Relaxed point defects in Sn4SF6 (R3)

Each is one defect in a periodic cell, named by the atoms that it adds and removes. Nearby atoms may have rearranged, and its site needn't be the most stable one. Unless it was free, the lattice is the bulk crystal's, which may come from another functional.

One interstitial Co atom (CoF36S6Sn24, atomic moments summing to 1.1 μB), loosely relaxed in r2SCAN+rVV10:
67
Lattice="0 10.0045 3.1825 -8.6642 5.0023 -3.1825 -8.6642 0 9.5475" pbc="T T T"
F -8.152 6.553 -1.811
F -5.557 5.346 -0.734
Sn -4.45 7.533 -0.042
Sn -8.643 7.564 0.082
Sn -6.49 3.715 0.154
Sn -6.544 11.288 0.168
S -8.65 5.029 1.014
F -11.843 6.229 1.328
F -3.184 6.324 1.297
F -6.022 7.203 1.398
F -3.799 9.043 1.356
F -7.596 13.769 1.39
F -5.405 4.7 2.227
F -10.016 8.029 2.155
F -1.865 2.647 2.355
F -6.121 10.09 2.431
F -1.14 7.823 2.463
F -9.987 12.101 2.505
Sn -4.293 2.481 3.116
Sn -2.198 6.191 3.222
Sn -10.746 6.38 3.227
Sn -0.041 9.955 3.194
Sn -8.639 10.068 3.176
Sn -8.744 2.532 3.297
Sn -6.461 6.152 3.309
Sn -12.855 9.995 3.271
Sn -4.237 9.965 3.304
Co -8.675 5.026 3.35
Sn -10.863 13.762 3.424
S -12.896 7.473 4.093
S -4.366 7.453 4.131
F -5.96 2.144 4.503
F -12.406 4.077 4.508
F -3.829 4.084 4.469
F -7.555 8.712 4.522
F -10.219 9.556 4.541
F -1.615 9.644 4.642
F -8.073 11.625 4.593
F -14.85 4.969 5.529
F -14.232 10.258 5.464
F -5.492 10.271 5.507
F -10.555 12.285 5.454
F -6.093 5.086 5.628
F -9.842 2.794 5.687
F -10.054 7.116 5.778
Sn -8.752 5.043 6.057
Sn -15.345 8.649 6.185
Sn -12.965 4.995 6.411
Sn -6.525 8.713 6.426
Sn -13.035 12.5 6.356
Sn -6.498 1.304 6.452
Sn -10.872 8.866 6.557
S -8.621 10.109 7.326
F -7.682 3.802 7.455
F -10.288 4.754 7.515
F -8.089 6.511 7.492
F -14.656 12.107 7.738
F -11.915 11.302 7.754
F -10.443 7.581 8.632
F -9.979 2.22 8.698
F -5.615 9.628 8.813
F -14.354 9.574 8.897
Sn -8.521 7.44 9.43
Sn -10.872 3.921 9.496
Sn -10.874 11.199 9.72
S -8.655 5.015 10.368
S -13.011 12.512 10.508

One interstitial Co atom (CoF36S6Sn24, charge +2, atomic moments summing to 1 μB), loosely relaxed in r2SCAN+rVV10:
67
Lattice="0 10.0045 3.1825 -8.6642 5.0023 -3.1825 -8.6642 0 9.5475" pbc="T T T"
F -8.13 6.497 -1.706
F -5.586 5.306 -0.663
Sn -4.522 7.511 -0.046
Sn -8.66 7.602 0.089
Sn -8.684 14.943 0.103
Sn -6.504 3.67 0.213
Sn -6.559 11.25 0.151
S -8.703 5.023 1.173
F -3.326 6.179 1.296
F -3.826 9.01 1.346
F -11.827 6.262 1.383
F -6.089 7.163 1.433
F -7.631 13.715 1.522
F -1.174 7.73 2.066
F -1.864 2.68 2.293
F -10.004 8.091 2.289
F -5.53 4.645 2.446
F -6.134 10.088 2.434
F -10.026 12.019 2.712
Sn -2.215 6.199 3.101
Sn -4.34 2.494 3.157
Sn -12.881 10.071 3.234
Sn -8.649 10.085 3.239
Sn -10.844 6.499 3.272
Sn -4.245 9.986 3.268
Sn -8.614 2.426 3.421
Co -8.759 5.023 3.418
Sn -6.479 6.227 3.377
Sn -10.925 13.721 3.482
S -4.403 7.448 4.11
S -12.93 7.5 4.098
F -6.017 2.135 4.537
F -12.388 4.084 4.537
F -3.753 4.089 4.484
F -7.569 8.613 4.564
F -10.247 9.603 4.619
F -1.624 9.515 4.716
F -8.034 11.612 4.699
F -6.092 5.116 5.447
F -14.316 10.25 5.356
F -9.831 2.746 5.534
F -5.497 10.261 5.502
F -14.915 4.906 5.602
F -10.139 7.064 5.691
F -10.47 12.473 5.681
Sn -8.837 5.094 5.982
Sn -15.433 8.655 6.054
Sn -6.473 8.669 6.43
Sn -13.021 12.491 6.395
Sn -6.532 1.222 6.485
Sn -13.001 4.967 6.46
Sn -10.918 8.834 6.591
F -7.73 3.836 7.242
F -8.159 6.487 7.327
F -10.304 4.702 7.369
S -8.591 10.062 7.371
F -14.656 12.09 7.738
F -11.94 11.211 7.787
F -10.472 7.539 8.612
F -9.873 2.206 8.718
F -14.432 9.505 8.889
F -5.559 9.605 8.855
Sn -10.887 3.832 9.518
Sn -8.594 7.454 9.525
Sn -10.869 11.174 9.703
S -8.687 4.981 10.279
S -13.017 12.475 10.518

One interstitial B atom (BF36S6Sn24, charge +3), loosely relaxed in r2SCAN+rVV10:
67
Lattice="0 10.0045 3.1825 -8.6642 5.0023 -3.1825 -8.6642 0 9.5475" pbc="T T T"
F -8.067 6.546 -1.969
F -5.589 5.329 -0.745
Sn -8.567 7.414 -0.103
Sn -6.593 3.697 0.035
Sn -4.49 7.509 -0.045
Sn -2.223 3.737 0.076
S -8.694 5.069 0.937
F -3.287 6.218 1.255
F -3.776 9.045 1.316
F -7.608 13.751 1.287
F -11.826 6.347 1.385
F -6.063 7.204 1.368
F -1.835 2.233 2.329
F -1.244 7.818 2.276
F -6.137 9.945 2.345
F -5.663 4.568 2.44
Sn -8.334 9.527 2.549
F -9.808 7.884 2.683
F -10.162 12.116 3.008
Sn -4.4 2.584 3.137
Sn -2.249 6.194 3.126
Sn -11.022 14.48 3.246
Sn -4.213 9.927 3.257
Sn -13.012 10.01 3.263
Sn -6.524 6.248 3.357
Sn -10.862 6.212 3.465
Sn -8.302 2.529 3.795
S -4.312 7.462 4.113
S -13.01 7.507 4.152
B -9.769 11.541 4.238
F -7.574 8.721 4.32
F -10.221 10.209 4.271
F -8.362 11.547 4.301
F -1.598 9.604 4.418
F -6.126 2.18 4.506
F -3.806 4.11 4.506
F -12.399 4.088 4.557
F -10.306 12.282 5.293
F -14.782 5.023 5.527
F -6.228 5.002 5.525
F -5.621 10.378 5.508
F -9.6 2.642 5.601
F -10.024 7.259 5.573
F -14.211 10.433 5.613
Sn -13.029 12.559 6.3
Sn -8.672 5.043 6.353
Sn -6.521 8.711 6.356
Sn -15.175 8.766 6.427
Sn -12.883 5.006 6.483
Sn -6.497 1.185 6.682
Sn -10.935 8.764 6.709
S -8.62 9.996 7.223
F -7.548 3.783 7.662
F -10.331 4.622 7.691
F -8.066 6.604 7.662
F -11.844 11.34 7.673
F -14.636 12.257 7.652
F -10.465 7.581 8.528
F -10.013 2.057 8.714
F -5.628 9.595 8.829
F -14.277 9.691 8.779
Sn -8.584 7.48 9.621
Sn -15.161 11.394 9.588
Sn -10.924 11.139 9.667
S -8.695 4.994 10.439
S -12.978 12.518 10.489
Sn -8.665 9.96 12.558

One interstitial B atom (BF36S6Sn24, charge +1), loosely relaxed in r2SCAN+rVV10:
67
Lattice="0 10.0045 3.1825 -8.6642 5.0023 -3.1825 -8.6642 0 9.5475" pbc="T T T"
F -5.011 5.265 -0.411
Sn -8.425 7.706 0.053
Sn -2.051 3.822 0.193
Sn -6.265 3.741 0.276
S -8.484 5.109 0.373
Sn -6.403 11.435 0.37
F -12.009 6.02 1.196
F -3.16 6.401 1.186
F -3.631 9.17 1.242
F -5.895 7.298 1.293
F -8.512 13.136 1.685
F -10.482 14.296 1.817
B -9.073 14.41 1.766
F -1.538 2.516 2.138
F -5.676 4.634 2.242
F -9.945 7.648 2.237
F -1.141 7.972 2.211
F -5.946 10.129 2.431
F -10.326 11.52 2.583
Sn -4.293 2.375 3.031
Sn -2.044 6.265 3.004
Sn -11.023 6.119 3.122
Sn -12.962 9.869 3.137
Sn -8.646 9.921 3.071
Sn -6.491 6.381 3.224
Sn -4.025 10.052 3.205
Sn -11.786 12.753 3.393
S -13.12 7.504 4.015
S -4.245 7.497 3.987
F -5.959 2.13 4.261
F -3.723 4.006 4.428
F -10.277 9.462 4.388
F -8.06 11.513 4.371
F -7.534 8.611 4.542
F -12.738 4.232 4.77
F -9.972 2.939 5.248
F -6.114 5.075 5.345
F -14.148 10.688 5.299
F -5.437 10.331 5.434
F -10.534 12.264 5.386
F -10.175 7.031 5.688
Sn -16.802 5.531 6.246
Sn -8.637 12.538 6.243
Sn -8.717 5.173 6.28
Sn -6.851 1.549 6.397
Sn -10.907 8.845 6.424
Sn -6.534 8.812 6.436
Sn -15.053 9.073 6.378
Sn -13.169 12.74 6.494
Sn -12.891 5.004 6.809
F -14.971 4.404 7.014
S -8.66 10.086 7.148
F -8.133 6.767 7.582
F -7.503 3.956 7.686
F -10.284 4.685 7.657
F -16.167 7.088 7.66
F -12.047 11.296 7.742
F -14.704 12.212 7.831
F -10.488 7.737 8.642
F -9.655 2.204 8.921
F -14.34 9.714 9.016
F -5.926 9.731 9.087
Sn -12.991 7.676 9.39
Sn -10.746 11.306 9.469
Sn -8.618 7.708 9.626
S -8.577 5.205 10.438
S -12.723 12.497 10.634

One interstitial B atom (BF36S6Sn24, charge +2, atomic moments summing to 0.5 μB), loosely relaxed in r2SCAN+rVV10:
67
Lattice="0 10.0045 3.1825 -8.6642 5.0023 -3.1825 -8.6642 0 9.5475" pbc="T T T"
F -8.01 6.389 -2.021
F -5.473 5.204 -0.838
Sn -8.445 7.33 -0.129
Sn -6.482 3.594 0.025
Sn -2.14 3.685 0.073
Sn -6.479 11.284 0.129
S -8.548 5.014 0.927
F -5.998 7.105 1.084
F -3.25 6.147 1.153
F -3.728 8.962 1.233
F -7.484 13.651 1.212
F -12.086 6.412 1.459
F -5.744 4.599 2.246
F -1.25 7.735 2.206
F -6.033 9.936 2.349
F -1.822 1.774 2.487
Sn -8.279 9.198 2.557
F -10.277 8.145 2.703
F -10.169 12.139 3.038
Sn -4.487 2.62 3.133
Sn -2.298 6.155 3.092
Sn -6.667 6.353 3.102
Sn -4.12 9.864 3.195
Sn -10.924 14.656 3.153
Sn -11.025 6.339 3.441
Sn -8.379 2.608 3.767
S -4.405 7.443 3.997
S -13.119 7.596 4.232
B -9.78 11.596 4.273
F -1.472 9.399 4.36
F -10.249 10.283 4.389
F -8.386 11.638 4.403
F -6.173 2.24 4.48
F -4.043 4.202 4.502
F -12.338 4.055 4.578
F -7.62 8.714 4.572
F -10.34 12.377 5.32
F -14.744 5.061 5.532
F -10.033 7.324 5.544
F -5.59 10.452 5.475
F -9.669 2.697 5.615
F -6.364 5.106 5.745
F -14.245 10.433 5.661
Sn -8.633 5.094 6.349
Sn -13.06 12.578 6.35
Sn -6.451 8.785 6.387
Sn -12.836 4.985 6.508
Sn -4.402 5.093 6.456
Sn -15.205 8.771 6.463
Sn -6.563 1.24 6.733
Sn -10.862 8.867 6.681
S -8.575 10.067 7.29
F -8.034 6.667 7.631
F -7.627 3.805 7.722
F -11.84 11.334 7.689
F -10.368 4.652 7.774
F -14.625 12.24 7.756
F -10.405 7.648 8.55
F -9.899 2.047 8.674
F -14.231 9.619 8.784
F -5.594 9.668 8.986
Sn -13.007 7.469 9.347
Sn -8.535 7.507 9.623
Sn -10.877 11.138 9.67
S -8.683 5.05 10.459
S -12.933 12.496 10.513
Sn -8.566 9.838 12.51
